Relaxed structures from a DFT study of these cases:
- MoO2Cl2 adsorbed on a full inhibitor layer of diethyl sulfide (bound by Et2S → C2H5S* + C2H5*; 2.2 per nm²) on bare TiN(100)
- the reaction MoO2Cl2 → MoO2Cl* + Cl* at a full inhibitor layer of diethyl sulfide (bound by Et2S → C2H5S* + C2H5*; 2.2 per nm²) on bare TiN(100)
- MoO2Cl2 adsorbed on a full inhibitor layer of diethyl sulfide (bound by Et2S → C2H5S* + C2H5*; 2.2 per nm²), less one molecule per cell, on bare TiN(100)
- the reaction MoO2Cl2 → MoO2Cl* + Cl* at a full inhibitor layer of diethyl sulfide (bound by Et2S → C2H5S* + C2H5*; 2.2 per nm²), less one molecule per cell, on bare TiN(100)

They can include metastable forms and reference structures, such as a clean host or a free molecule. Learned potentials proposed many of the starting structures, and made any amorphous part.

A slab (C12H30N80S3Ti80), relaxed in r2SCAN+rVV10 with the first 80 atoms held:
205
Lattice="13.3585 0 0 0 13.3585 0 0 0 25" pbc="T T F"
N 0 0 6
N 6.679 0 6
Ti 4.676 0.668 6
Ti 11.355 0.668 6
N 2.672 1.336 6
N 9.351 1.336 6
Ti 0.668 2.004 6
Ti 7.347 2.004 6
N 5.343 2.672 6
N 12.023 2.672 6
Ti 3.34 3.34 6
Ti 10.019 3.34 6
N 1.336 4.008 6
N 8.015 4.008 6
Ti 6.011 4.676 6
Ti 12.691 4.676 6
N 4.008 5.343 6
N 10.687 5.343 6
Ti 2.004 6.011 6
Ti 8.683 6.011 6
N 0 6.679 6
N 6.679 6.679 6
Ti 4.676 7.347 6
Ti 11.355 7.347 6
N 2.672 8.015 6
N 9.351 8.015 6
Ti 0.668 8.683 6
Ti 7.347 8.683 6
N 5.343 9.351 6
N 12.023 9.351 6
Ti 3.34 10.019 6
Ti 10.019 10.019 6
N 1.336 10.687 6
N 8.015 10.687 6
Ti 6.011 11.355 6
Ti 12.691 11.355 6
N 4.008 12.023 6
N 10.687 12.023 6
Ti 2.004 12.691 6
Ti 8.683 12.691 6
Ti 0 0 8.112
Ti 6.679 0 8.112
N 4.676 0.668 8.112
N 11.355 0.668 8.112
Ti 2.672 1.336 8.112
Ti 9.351 1.336 8.112
N 0.668 2.004 8.112
N 7.347 2.004 8.112
Ti 5.343 2.672 8.112
Ti 12.023 2.672 8.112
N 3.34 3.34 8.112
N 10.019 3.34 8.112
Ti 1.336 4.008 8.112
Ti 8.015 4.008 8.112
N 6.011 4.676 8.112
N 12.691 4.676 8.112
Ti 4.008 5.343 8.112
Ti 10.687 5.343 8.112
N 2.004 6.011 8.112
N 8.683 6.011 8.112
Ti 0 6.679 8.112
Ti 6.679 6.679 8.112
N 4.676 7.347 8.112
N 11.355 7.347 8.112
Ti 2.672 8.015 8.112
Ti 9.351 8.015 8.112
N 0.668 8.683 8.112
N 7.347 8.683 8.112
Ti 5.343 9.351 8.112
Ti 12.023 9.351 8.112
N 3.34 10.019 8.112
N 10.019 10.019 8.112
Ti 1.336 10.687 8.112
Ti 8.015 10.687 8.112
N 6.011 11.355 8.112
N 12.691 11.355 8.112
Ti 4.008 12.023 8.112
Ti 10.687 12.023 8.112
N 2.004 12.691 8.112
N 8.683 12.691 8.112
N 6.675 0.004 10.241
Ti 4.716 0.677 10.225
Ti 11.367 0.669 10.219
N 2.676 1.333 10.234
N 9.345 1.338 10.245
Ti 0.644 2.002 10.199
Ti 7.319 1.986 10.23
Ti 3.356 3.346 10.206
Ti 10.046 3.35 10.231
N 1.331 4.021 10.243
N 8.022 4 10.245
Ti 6.005 4.673 10.216
Ti 12.65 4.678 10.236
Ti 2.028 6.043 10.24
Ti 8.735 5.999 10.215
N 6.686 6.679 10.239
Ti 4.642 7.34 10.221
N 9.353 8.016 10.243
Ti 0.671 8.679 10.242
Ti 7.337 8.693 10.228
N 5.341 9.355 10.244
Ti 3.33 9.98 10.231
Ti 10.042 10.005 10.215
N 8.015 10.685 10.242
Ti 12.691 11.343 10.233
Ti 6.009 11.386 10.231
N 3.996 12.022 10.246
N 10.676 12.023 10.244
Ti 1.981 12.689 10.233
Ti 8.638 12.695 10.223
N 5.343 2.68 10.266
N 12.022 2.667 10.268
N 4.01 5.339 10.266
N 10.692 5.345 10.25
N 0.006 6.673 10.255
Ti 11.367 7.348 10.251
N 2.67 8.015 10.25
N 12.03 9.346 10.265
N 1.335 10.684 10.255
N 13.353 13.355 10.266
Ti 2.67 1.328 12.211
Ti 9.331 1.317 12.235
N 0.72 2.031 12.235
N 3.283 3.312 12.246
Ti 1.337 4.015 12.219
Ti 8.031 4.012 12.245
Ti 6.692 6.691 12.213
Ti 9.356 8.021 12.237
Ti 7.999 10.691 12.233
Ti 4 12.028 12.233
Ti 10.686 12.006 12.228
N 11.292 0.634 12.275
N 6.074 4.708 12.268
N 8.68 6.024 12.323
Ti 0.002 6.687 12.279
N 4.696 7.329 12.332
N 0.695 8.667 12.315
Ti 5.344 9.346 12.253
N 3.337 10.039 12.335
N 10.002 10.019 12.339
Ti 1.318 10.692 12.268
N 12.681 11.382 12.349
Ti 13.346 0.033 12.371
N 4.659 0.678 12.376
N 7.344 2.02 12.366
Ti 12.037 2.632 12.374
Ti 5.337 2.715 12.365
N 10.027 3.31 12.351
N 12.695 4.664 12.386
Ti 4.031 5.306 12.371
N 2.014 6.002 12.396
N 11.351 7.352 12.371
N 7.348 8.685 12.389
N 5.998 11.352 12.368
N 1.999 12.698 12.394
N 8.676 12.68 12.35
Ti 6.656 0.014 12.526
Ti 10.676 5.316 12.51
Ti 2.703 8.006 12.511
Ti 12.022 9.364 12.471
H 12.521 6.601 14.449
S 12.918 1.46 14.54
H 8.798 3.593 14.611
S 4.779 4.052 14.562
C 10.315 5.172 14.647
C 3.055 8.229 14.642
H 4.678 9.701 14.554
C 6.728 0.119 14.676
H 2.978 2.457 14.731
H 8.588 1.255 14.802
H 1.86 4.729 14.789
H 8.138 5.237 14.795
H 5.211 8.016 14.834
S 12.371 9.757 14.821
H 10.932 0.177 14.916
H 6.036 0.927 14.945
H 0.763 7.321 14.88
H 11.14 4.564 15.045
H 2.269 8.906 15.009
C 8.974 4.583 15.066
H 10.424 6.172 15.084
H 2.886 7.253 15.114
C 4.426 8.746 15.055
H 6.307 12.552 15.09
H 8.77 12.891 15.147
C 13.133 7.043 15.245
C 8.1 0.386 15.275
C 3.349 3.263 15.378
C 11.592 0.755 15.571
C 2.225 4.23 15.695
C 12.41 8.238 15.846
H 11.005 1.585 15.972
H 13.26 6.251 15.987
H 8.877 4.409 16.144
H 11.383 7.969 16.102
H 4.511 8.977 16.124
H 1.383 3.707 16.156
H 8.074 0.621 16.347
H 3.723 2.788 16.287
H 12.714 12.405 16.276
H 2.566 5.022 16.365
C 12.143 13.24 16.684
H 12.907 8.537 16.771
H 12.793 0.457 17.345
H 11.325 12.827 17.28

A slab (C12H30N80S3Ti80), relaxed in r2SCAN+rVV10 with the first 80 atoms held:
205
Lattice="13.3585 0 0 0 13.3585 0 0 0 25" pbc="T T F"
N 0 0 6
N 6.679 0 6
Ti 4.676 0.668 6
Ti 11.355 0.668 6
N 2.672 1.336 6
N 9.351 1.336 6
Ti 0.668 2.004 6
Ti 7.347 2.004 6
N 5.343 2.672 6
N 12.023 2.672 6
Ti 3.34 3.34 6
Ti 10.019 3.34 6
N 1.336 4.008 6
N 8.015 4.008 6
Ti 6.011 4.676 6
Ti 12.691 4.676 6
N 4.008 5.343 6
N 10.687 5.343 6
Ti 2.004 6.011 6
Ti 8.683 6.011 6
N 0 6.679 6
N 6.679 6.679 6
Ti 4.676 7.347 6
Ti 11.355 7.347 6
N 2.672 8.015 6
N 9.351 8.015 6
Ti 0.668 8.683 6
Ti 7.347 8.683 6
N 5.343 9.351 6
N 12.023 9.351 6
Ti 3.34 10.019 6
Ti 10.019 10.019 6
N 1.336 10.687 6
N 8.015 10.687 6
Ti 6.011 11.355 6
Ti 12.691 11.355 6
N 4.008 12.023 6
N 10.687 12.023 6
Ti 2.004 12.691 6
Ti 8.683 12.691 6
Ti 0 0 8.112
Ti 6.679 0 8.112
N 4.676 0.668 8.112
N 11.355 0.668 8.112
Ti 2.672 1.336 8.112
Ti 9.351 1.336 8.112
N 0.668 2.004 8.112
N 7.347 2.004 8.112
Ti 5.343 2.672 8.112
Ti 12.023 2.672 8.112
N 3.34 3.34 8.112
N 10.019 3.34 8.112
Ti 1.336 4.008 8.112
Ti 8.015 4.008 8.112
N 6.011 4.676 8.112
N 12.691 4.676 8.112
Ti 4.008 5.343 8.112
Ti 10.687 5.343 8.112
N 2.004 6.011 8.112
N 8.683 6.011 8.112
Ti 0 6.679 8.112
Ti 6.679 6.679 8.112
N 4.676 7.347 8.112
N 11.355 7.347 8.112
Ti 2.672 8.015 8.112
Ti 9.351 8.015 8.112
N 0.668 8.683 8.112
N 7.347 8.683 8.112
Ti 5.343 9.351 8.112
Ti 12.023 9.351 8.112
N 3.34 10.019 8.112
N 10.019 10.019 8.112
Ti 1.336 10.687 8.112
Ti 8.015 10.687 8.112
N 6.011 11.355 8.112
N 12.691 11.355 8.112
Ti 4.008 12.023 8.112
Ti 10.687 12.023 8.112
N 2.004 12.691 8.112
N 8.683 12.691 8.112
N 6.675 0.004 10.241
Ti 4.716 0.676 10.225
Ti 11.368 0.667 10.219
N 2.676 1.333 10.234
N 9.346 1.338 10.245
Ti 0.645 2.001 10.199
Ti 7.319 1.986 10.23
Ti 3.354 3.346 10.205
Ti 10.046 3.35 10.234
N 1.33 4.021 10.243
N 8.021 4 10.245
Ti 6.005 4.674 10.216
Ti 12.65 4.678 10.238
Ti 2.028 6.044 10.24
Ti 8.737 6 10.215
N 6.687 6.68 10.239
Ti 4.642 7.34 10.221
N 2.669 8.015 10.25
N 9.353 8.015 10.243
Ti 0.67 8.679 10.241
Ti 7.338 8.693 10.227
N 5.341 9.354 10.243
Ti 3.331 9.98 10.231
Ti 10.04 10.006 10.216
N 8.015 10.686 10.243
Ti 12.69 11.343 10.232
Ti 6.009 11.385 10.232
N 3.997 12.022 10.247
N 10.676 12.023 10.245
Ti 1.983 12.688 10.231
Ti 8.638 12.695 10.223
N 5.343 2.68 10.267
N 12.022 2.667 10.27
N 4.009 5.339 10.265
N 10.693 5.345 10.251
N 0.006 6.674 10.254
Ti 11.366 7.348 10.251
N 12.03 9.346 10.266
N 1.335 10.684 10.255
N 13.353 13.355 10.262
Ti 2.669 1.329 12.211
Ti 9.329 1.319 12.235
N 0.718 2.033 12.235
N 3.283 3.312 12.246
Ti 1.336 4.017 12.218
Ti 8.031 4.013 12.246
Ti 6.692 6.691 12.212
Ti 9.357 8.021 12.237
Ti 8 10.692 12.234
Ti 4.001 12.029 12.233
Ti 10.685 12.009 12.23
N 11.292 0.636 12.274
N 6.074 4.708 12.268
N 8.68 6.024 12.322
Ti 0.001 6.688 12.277
N 4.696 7.328 12.332
N 0.695 8.666 12.317
Ti 5.345 9.346 12.253
N 3.337 10.038 12.334
N 10.002 10.019 12.34
Ti 1.319 10.69 12.268
N 12.683 11.382 12.346
Ti 13.351 0.025 12.373
N 4.658 0.678 12.374
N 7.344 2.021 12.366
Ti 12.039 2.627 12.368
Ti 5.336 2.715 12.364
N 10.027 3.31 12.354
N 12.695 4.664 12.388
Ti 4.031 5.305 12.371
N 2.014 6.003 12.398
N 11.351 7.353 12.374
N 7.348 8.684 12.388
N 5.998 11.352 12.368
N 2.001 12.695 12.39
N 8.676 12.681 12.354
Ti 6.656 0.012 12.526
Ti 10.677 5.318 12.512
Ti 2.702 8.004 12.513
Ti 12.021 9.368 12.473
S 12.967 1.363 14.539
H 12.543 6.636 14.464
H 4.699 9.686 14.545
H 8.764 3.629 14.602
S 4.778 4.058 14.562
C 10.311 5.182 14.647
C 3.061 8.23 14.641
C 6.706 0.115 14.674
H 2.966 2.476 14.729
H 8.573 1.241 14.827
H 1.866 4.76 14.81
H 8.136 5.282 14.812
H 5.215 7.998 14.841
S 12.372 9.79 14.821
H 10.922 0.167 14.908
H 6.01 0.922 14.936
H 11.13 4.569 15.047
H 0.757 7.359 14.974
H 2.281 8.912 15.008
C 8.963 4.61 15.068
H 10.43 6.183 15.081
H 2.886 7.255 15.113
C 4.436 8.737 15.053
H 6.279 12.547 15.081
H 8.735 12.88 15.196
C 8.067 0.381 15.297
C 13.112 7.081 15.291
C 3.345 3.275 15.379
C 11.696 0.567 15.571
C 2.228 4.246 15.71
C 12.356 8.274 15.851
H 13.2 6.289 16.04
H 10.597 2.363 16.073
H 8.871 4.421 16.144
H 11.317 8.006 16.054
H 4.519 8.979 16.119
H 12.168 13.074 16.065
H 1.383 3.722 16.165
H 3.72 2.79 16.283
H 8.015 0.629 16.364
H 2.575 5.026 16.391
C 11.097 1.534 16.577
H 12.803 8.574 16.801
H 10.365 1.025 17.208
H 11.873 1.952 17.221

A slab (C12H30N80S3Ti80), relaxed in r2SCAN+rVV10 with the first 80 atoms held:
205
Lattice="13.3585 0 0 0 13.3585 0 0 0 25" pbc="T T F"
N 0 0 6
N 6.679 0 6
Ti 4.676 0.668 6
Ti 11.355 0.668 6
N 2.672 1.336 6
N 9.351 1.336 6
Ti 0.668 2.004 6
Ti 7.347 2.004 6
N 5.343 2.672 6
N 12.023 2.672 6
Ti 3.34 3.34 6
Ti 10.019 3.34 6
N 1.336 4.008 6
N 8.015 4.008 6
Ti 6.011 4.676 6
Ti 12.691 4.676 6
N 4.008 5.343 6
N 10.687 5.343 6
Ti 2.004 6.011 6
Ti 8.683 6.011 6
N 0 6.679 6
N 6.679 6.679 6
Ti 4.676 7.347 6
Ti 11.355 7.347 6
N 2.672 8.015 6
N 9.351 8.015 6
Ti 0.668 8.683 6
Ti 7.347 8.683 6
N 5.343 9.351 6
N 12.023 9.351 6
Ti 3.34 10.019 6
Ti 10.019 10.019 6
N 1.336 10.687 6
N 8.015 10.687 6
Ti 6.011 11.355 6
Ti 12.691 11.355 6
N 4.008 12.023 6
N 10.687 12.023 6
Ti 2.004 12.691 6
Ti 8.683 12.691 6
Ti 0 0 8.112
Ti 6.679 0 8.112
N 4.676 0.668 8.112
N 11.355 0.668 8.112
Ti 2.672 1.336 8.112
Ti 9.351 1.336 8.112
N 0.668 2.004 8.112
N 7.347 2.004 8.112
Ti 5.343 2.672 8.112
Ti 12.023 2.672 8.112
N 3.34 3.34 8.112
N 10.019 3.34 8.112
Ti 1.336 4.008 8.112
Ti 8.015 4.008 8.112
N 6.011 4.676 8.112
N 12.691 4.676 8.112
Ti 4.008 5.343 8.112
Ti 10.687 5.343 8.112
N 2.004 6.011 8.112
N 8.683 6.011 8.112
Ti 0 6.679 8.112
Ti 6.679 6.679 8.112
N 4.676 7.347 8.112
N 11.355 7.347 8.112
Ti 2.672 8.015 8.112
Ti 9.351 8.015 8.112
N 0.668 8.683 8.112
N 7.347 8.683 8.112
Ti 5.343 9.351 8.112
Ti 12.023 9.351 8.112
N 3.34 10.019 8.112
N 10.019 10.019 8.112
Ti 1.336 10.687 8.112
Ti 8.015 10.687 8.112
N 6.011 11.355 8.112
N 12.691 11.355 8.112
Ti 4.008 12.023 8.112
Ti 10.687 12.023 8.112
N 2.004 12.691 8.112
N 8.683 12.691 8.112
N 6.677 0.004 10.246
Ti 4.717 0.678 10.229
Ti 11.369 0.669 10.214
N 2.678 1.334 10.236
N 9.345 1.34 10.243
Ti 0.647 2 10.205
Ti 7.318 1.986 10.232
Ti 3.358 3.347 10.209
Ti 10.048 3.356 10.228
N 1.331 4.02 10.244
N 8.021 4.002 10.246
Ti 6.003 4.678 10.219
Ti 12.65 4.675 10.231
N 10.692 5.343 10.242
Ti 2.037 6.047 10.234
Ti 8.734 6.003 10.223
N 6.687 6.682 10.247
Ti 4.641 7.338 10.226
Ti 11.353 7.34 10.236
N 2.664 8.016 10.245
N 9.352 8.016 10.242
Ti 0.66 8.689 10.245
Ti 7.346 8.693 10.23
N 5.342 9.354 10.245
Ti 3.327 9.975 10.23
Ti 10.05 10.001 10.235
N 8.019 10.685 10.244
Ti 12.695 11.349 10.23
Ti 6.014 11.391 10.228
N 3.998 12.022 10.247
N 10.677 12.022 10.24
Ti 1.985 12.69 10.233
Ti 8.639 12.693 10.224
N 5.344 2.681 10.268
N 12.024 2.667 10.265
N 4.011 5.34 10.268
N 0.006 6.674 10.252
N 12.028 9.348 10.263
N 1.336 10.686 10.253
N 13.355 13.356 10.265
Ti 2.671 1.329 12.215
Ti 9.33 1.325 12.226
N 3.284 3.314 12.245
Ti 1.337 4.015 12.217
Ti 8.035 4.02 12.238
Ti 6.693 6.695 12.224
Ti 13.354 6.683 12.248
Ti 9.36 8.016 12.245
Ti 5.337 9.344 12.232
Ti 8.004 10.692 12.249
Ti 4.004 12.029 12.233
Ti 10.69 12.013 12.219
N 11.291 0.636 12.256
N 0.717 2.03 12.259
N 6.075 4.709 12.271
N 8.686 6.018 12.344
N 11.354 7.328 12.318
N 0.671 8.681 12.348
N 3.345 10.027 12.346
Ti 1.328 10.696 12.259
N 5.994 11.345 12.347
N 12.685 11.381 12.34
N 8.684 12.692 12.345
Ti -0.001 0.034 12.368
N 4.664 0.681 12.382
N 7.345 2.019 12.386
Ti 12.038 2.627 12.36
Ti 5.338 2.709 12.37
N 10.024 3.318 12.36
N 12.702 4.668 12.383
Ti 4.034 5.309 12.373
N 2.008 6.002 12.383
N 4.69 7.34 12.371
N 7.345 8.687 12.387
N 10.017 10.02 12.38
N 2.003 12.695 12.397
Ti 6.664 0.014 12.523
Ti 10.696 5.32 12.535
Ti 12.02 9.355 12.499
Ti 2.679 8 12.55
S 12.829 1.331 14.565
S 4.769 4.038 14.562
H 2.968 2.443 14.709
C 10.542 5.214 14.665
C 2.635 8.074 14.689
H 9.371 8.307 14.702
H 7.282 11.019 14.718
H 11.093 13.032 14.739
C 6.7 13.126 14.666
H 9.88 1.899 14.764
H 8.69 4.051 14.795
H 1.846 4.725 14.755
S 12.253 9.245 14.872
H 11.24 4.417 14.955
H 3.395 7.362 15.037
H 1.661 7.649 14.968
H 10.29 10.638 15.041
H 8.612 12.154 15.019
H 5.654 12.998 14.976
H 7.029 0.72 15.102
H 8.477 5.782 15.08
H 10.959 6.149 15.061
H 3.786 9.875 15.14
H 2.045 10.143 15.06
C 9.161 4.944 15.244
C 7.547 11.979 15.198
C 11.423 0.5 15.381
C 3.327 3.251 15.36
C 2.814 9.424 15.373
C 10.673 9.79 15.613
C 10.267 1.435 15.681
C 2.199 4.218 15.663
C 9.624 8.697 15.698
H 1.352 3.695 16.113
H 8.698 9.075 16.139
H 9.446 0.906 16.17
H 11.806 0.047 16.297
H 10.585 2.259 16.322
H 3.69 2.778 16.274
H 9.169 4.746 16.323
H 2.529 5.011 16.337
H 9.977 7.849 16.284
H 7.429 11.8 16.275
H 2.739 9.359 16.464
H 10.91 10.152 16.616

A slab (C12Cl2H30MoN80O2S3Ti80), relaxed in r2SCAN+rVV10 with the first 80 atoms held:
210
Lattice="13.3585 0 0 0 13.3585 0 0 0 25" pbc="T T F"
N 0 0 6
N 6.679 0 6
Ti 4.676 0.668 6
Ti 11.355 0.668 6
N 2.672 1.336 6
N 9.351 1.336 6
Ti 0.668 2.004 6
Ti 7.347 2.004 6
N 5.343 2.672 6
N 12.023 2.672 6
Ti 3.34 3.34 6
Ti 10.019 3.34 6
N 1.336 4.008 6
N 8.015 4.008 6
Ti 6.011 4.676 6
Ti 12.691 4.676 6
N 4.008 5.343 6
N 10.687 5.343 6
Ti 2.004 6.011 6
Ti 8.683 6.011 6
N 0 6.679 6
N 6.679 6.679 6
Ti 4.676 7.347 6
Ti 11.355 7.347 6
N 2.672 8.015 6
N 9.351 8.015 6
Ti 0.668 8.683 6
Ti 7.347 8.683 6
N 5.343 9.351 6
N 12.023 9.351 6
Ti 3.34 10.019 6
Ti 10.019 10.019 6
N 1.336 10.687 6
N 8.015 10.687 6
Ti 6.011 11.355 6
Ti 12.691 11.355 6
N 4.008 12.023 6
N 10.687 12.023 6
Ti 2.004 12.691 6
Ti 8.683 12.691 6
Ti 0 0 8.112
Ti 6.679 0 8.112
N 4.676 0.668 8.112
N 11.355 0.668 8.112
Ti 2.672 1.336 8.112
Ti 9.351 1.336 8.112
N 0.668 2.004 8.112
N 7.347 2.004 8.112
Ti 5.343 2.672 8.112
Ti 12.023 2.672 8.112
N 3.34 3.34 8.112
N 10.019 3.34 8.112
Ti 1.336 4.008 8.112
Ti 8.015 4.008 8.112
N 6.011 4.676 8.112
N 12.691 4.676 8.112
Ti 4.008 5.343 8.112
Ti 10.687 5.343 8.112
N 2.004 6.011 8.112
N 8.683 6.011 8.112
Ti 0 6.679 8.112
Ti 6.679 6.679 8.112
N 4.676 7.347 8.112
N 11.355 7.347 8.112
Ti 2.672 8.015 8.112
Ti 9.351 8.015 8.112
N 0.668 8.683 8.112
N 7.347 8.683 8.112
Ti 5.343 9.351 8.112
Ti 12.023 9.351 8.112
N 3.34 10.019 8.112
N 10.019 10.019 8.112
Ti 1.336 10.687 8.112
Ti 8.015 10.687 8.112
N 6.011 11.355 8.112
N 12.691 11.355 8.112
Ti 4.008 12.023 8.112
Ti 10.687 12.023 8.112
N 2.004 12.691 8.112
N 8.683 12.691 8.112
N 6.684 0.002 10.243
Ti 11.348 0.647 10.224
Ti 4.718 0.678 10.22
N 2.677 1.33 10.232
N 9.342 1.336 10.249
Ti 0.639 2 10.196
Ti 7.322 1.98 10.227
Ti 3.361 3.352 10.197
Ti 10.053 3.356 10.227
N 1.332 4.019 10.234
N 8.021 3.999 10.239
Ti 6 4.668 10.211
Ti 12.65 4.671 10.217
N 10.69 5.341 10.234
Ti 2.034 6.043 10.228
Ti 8.728 5.996 10.211
N 0.01 6.681 10.248
N 6.685 6.686 10.239
Ti 4.64 7.342 10.222
Ti 11.354 7.332 10.23
N 9.353 8.023 10.244
Ti 0.676 8.711 10.25
Ti 7.351 8.717 10.219
N 5.34 9.356 10.247
Ti 3.318 9.988 10.232
Ti 10.036 10.04 10.236
Ti 6.034 11.379 10.233
N 4.007 12.022 10.246
Ti 1.976 12.665 10.222
Ti 8.653 12.663 10.233
N 5.345 2.677 10.263
N 12.019 2.662 10.267
N 4.011 5.342 10.261
N 2.669 8.018 10.251
N 12.025 9.347 10.261
N 1.331 10.687 10.278
N 8.015 10.684 10.274
Ti 12.685 11.352 10.279
N 10.677 12.023 10.272
N 13.35 13.356 10.262
Ti 2.684 1.339 12.202
Ti 9.333 1.342 12.242
N 0.724 2.033 12.234
N 3.287 3.315 12.239
Ti 1.339 4.002 12.21
Ti 8.037 4.024 12.235
Ti 0.011 6.655 12.232
Ti 6.683 6.685 12.207
Ti 9.335 7.996 12.234
Ti 4.01 12.043 12.228
Ti 13.356 0.104 12.339
N 11.295 0.663 12.257
N 7.341 2.034 12.338
N 6.073 4.706 12.26
N 8.677 6.02 12.332
N 4.697 7.324 12.323
N 11.352 7.291 12.283
N 7.335 8.657 12.315
Ti 5.344 9.344 12.257
N 3.344 10.042 12.34
N 10.007 10.01 12.308
N 2.015 12.726 12.341
N 8.669 12.694 12.348
N 4.663 0.682 12.371
Ti 5.337 2.719 12.365
Ti 12.043 2.662 12.389
N 10.025 3.321 12.364
N 12.701 4.669 12.378
Ti 4.026 5.309 12.369
N 2.011 6.002 12.392
N 0.679 8.654 12.364
Ti 12.007 9.329 12.443
N 5.992 11.362 12.352
N 12.685 11.373 12.366
Ti 6.655 0.017 12.54
Ti 10.693 5.331 12.517
Ti 2.687 7.995 12.533
Ti 1.387 10.702 12.467
Ti 8.005 10.665 12.496
Ti 10.637 12.051 12.49
O 1.038 10.886 14.345
O 11.03 12.066 14.347
S 4.773 4.074 14.545
H 4.8 9.561 14.54
H 8.547 1.5 14.634
S 12.949 1.597 14.554
C 10.412 5.358 14.647
C 3.083 8.192 14.638
Mo 12.578 11.076 14.563
C 6.751 0.272 14.652
H 2.914 2.548 14.732
H 8.307 4.748 14.687
S 11.618 8.939 14.82
Cl 8.016 10.401 14.788
H 6.024 1.049 14.921
H 1.885 4.847 14.91
H 10.27 6.41 14.931
H 12.808 6.896 14.947
H 5.229 7.854 14.855
H 9.459 3.446 15.049
C 4.481 8.627 15.048
H 2.356 8.941 14.974
H 11.36 5.037 15.099
H 2.832 7.238 15.119
H 6.411 12.685 15.091
H 8.829 13.15 15.071
C 8.133 0.626 15.172
C 9.266 4.512 15.184
H 10.687 1.26 15.306
C 3.344 3.314 15.39
H 0.483 8.255 15.446
C 12.859 7.803 15.565
C 11.654 1.291 15.808
C 2.275 4.316 15.787
H 4.567 8.887 16.109
H 11.828 0.306 16.238
H 8.138 0.929 16.227
H 3.736 2.793 16.266
H 1.44 3.809 16.275
H 9.067 4.666 16.251
H 11.574 3.361 16.471
H 2.68 5.072 16.462
C 11.693 2.36 16.887
Cl 12.716 11.26 16.894
C 12.535 7.486 17.01
H 11.552 7.024 17.1
H 12.64 2.326 17.429
H 13.28 6.788 17.402
H 10.886 2.191 17.604
H 12.556 8.392 17.614
